Relaxed surfaces of ScTaHf4O12 (P21212)

Miller indices refer to the conventional cell with roughly a = 5.2 Å, b = 14.6 Å, c = 5.7 Å. A slab's termination, or an adsorbate's site, needn't be the most stable one. Unless it was free, the lattice is the bulk crystal's, which may come from another functional.

A (031) slab (16 Hf, 48 O, 4 Sc and 4 Ta atoms), relaxed in RPBE:
72
Lattice="5.285 0 0 0 22.8876 0 0 0 21.4635" pbc="T T F"
O 3.68 7.057 7.643
O 3.776 14.621 7.615
O 1.685 18.402 7.626
O 3.741 22.151 7.624
O 1.542 3.221 7.678
O 1.586 10.895 7.672
O 0.83 0.276 8.301
O 4.333 4.145 8.309
O 0.908 7.962 8.302
O 0.969 15.555 8.288
O 4.478 19.48 8.347
Hf 5.171 6.046 8.434
Sc 0.041 9.811 8.446
O 4.274 11.781 8.35
Hf 0.176 17.449 8.433
Hf 0.056 2.218 8.489
Hf 5.223 13.593 8.489
Ta 5.132 21.374 8.554
O 1.718 20.823 9.149
O 3.447 1.755 9.182
Ta 2.544 11.271 9.228
Hf 2.76 15.165 9.224
O 3.564 17.05 9.224
Hf 2.589 3.709 9.315
O 1.767 5.596 9.281
Hf 2.64 7.54 9.287
O 3.454 9.463 9.277
O 1.865 13.166 9.263
Hf 2.646 19.01 9.265
Sc 2.609 22.818 9.276
O 0.819 2.701 10.245
O 4.39 6.522 10.178
O 0.93 10.448 10.164
O 4.435 14.193 10.175
O 0.939 17.97 10.177
O 4.416 21.779 10.215
O 3.462 11.514 11.218
O 1.774 15.325 11.248
O 1.793 0.023 11.288
O 3.572 3.768 11.299
O 1.747 7.694 11.286
O 3.581 19.133 11.286
Hf 5.232 10.507 12.148
O 4.508 1.05 12.201
Ta 5.186 2.945 12.236
O 0.811 4.752 12.187
Hf 5.283 6.676 12.177
O 4.41 8.62 12.182
Sc 5.252 14.286 12.187
Hf 0.003 18.094 12.198
O 0.922 20.053 12.239
Hf 0.117 21.938 12.24
O 0.805 12.461 12.282
O 4.36 16.281 12.314
Ta 2.49 15.729 12.909
Hf 2.581 0.622 12.974
Sc 2.684 4.405 13.018
Hf 2.529 8.17 13.03
Hf 2.699 11.998 12.974
Hf 2.818 19.654 13.03
O 1.631 2.434 13.113
O 1.836 17.624 13.117
O 3.55 6.254 13.162
O 1.69 10.071 13.155
O 3.472 13.94 13.162
O 3.611 21.549 13.175
O 4.229 3.321 13.792
O 1.038 7.159 13.82
O 4.184 10.995 13.786
O 1.098 14.952 13.839
O 4.327 18.702 13.838
O 1.133 22.483 13.848

A (031) slab with H added as an adsorbate (1 H, 16 Hf, 48 O, 4 Sc and 4 Ta atoms, net moment 1 μB), relaxed in RPBE with the first 36 atoms held:
73
Lattice="5.285 0 0 0 22.8876 0 0 0 21.4635" pbc="T T F"
O 1.542 3.221 6.428
O 3.68 7.057 6.393
O 1.586 10.895 6.422
O 3.776 14.621 6.365
O 1.685 18.402 6.376
O 3.741 22.151 6.374
O 0.969 15.555 7.038
O 0.83 0.276 7.051
O 4.333 4.145 7.059
O 0.908 7.962 7.052
O 4.274 11.781 7.1
O 4.478 19.48 7.097
Hf 0.056 2.218 7.239
Hf 5.171 6.046 7.184
Sc 0.041 9.811 7.196
Hf 5.223 13.593 7.239
Hf 0.176 17.449 7.183
Ta 5.132 21.374 7.304
O 3.447 1.755 7.932
O 1.718 20.823 7.899
O 1.767 5.596 8.031
Hf 2.64 7.54 8.037
O 3.454 9.463 8.027
Ta 2.544 11.271 7.978
O 1.865 13.166 8.013
Hf 2.76 15.165 7.974
O 3.564 17.05 7.974
Hf 2.646 19.01 8.015
Sc 2.609 22.818 8.026
Hf 2.589 3.709 8.065
O 4.39 6.522 8.928
O 0.93 10.448 8.914
O 4.435 14.193 8.925
O 0.939 17.97 8.927
O 0.819 2.701 8.995
O 4.416 21.779 8.965
O 1.781 0.013 10.03
O 3.553 3.771 10.045
O 3.375 11.545 9.973
O 1.759 15.281 10.012
O 3.558 19.115 10.04
O 1.875 7.766 10.085
Hf 0.214 6.756 10.835
O 4.416 8.567 10.786
Hf 5.121 10.495 10.773
O 0.835 4.837 10.885
Sc 5.201 14.305 10.945
Hf 5.258 18.087 10.945
O 4.515 1.037 11.019
Ta 5.235 2.955 10.99
O 0.893 20.028 10.992
Hf 0.107 21.939 10.995
O 0.688 12.412 11.102
O 4.327 16.247 11.093
Hf 2.588 0.589 11.721
Sc 2.667 4.281 11.741
Hf 2.587 12 11.736
Ta 2.449 15.727 11.688
Hf 2.79 19.648 11.785
O 1.705 2.429 11.921
Hf 2.619 8.454 11.853
O 1.456 10.093 11.916
O 3.441 13.86 11.935
O 1.797 17.603 11.881
O 3.609 21.52 11.925
O 3.76 6.329 12.193
O 3.874 10.607 12.441
O 1.185 7.275 12.549
O 4.325 3.432 12.552
O 1.074 14.893 12.605
O 4.293 18.674 12.587
O 1.147 22.435 12.604
H 4.202 6.197 13.051
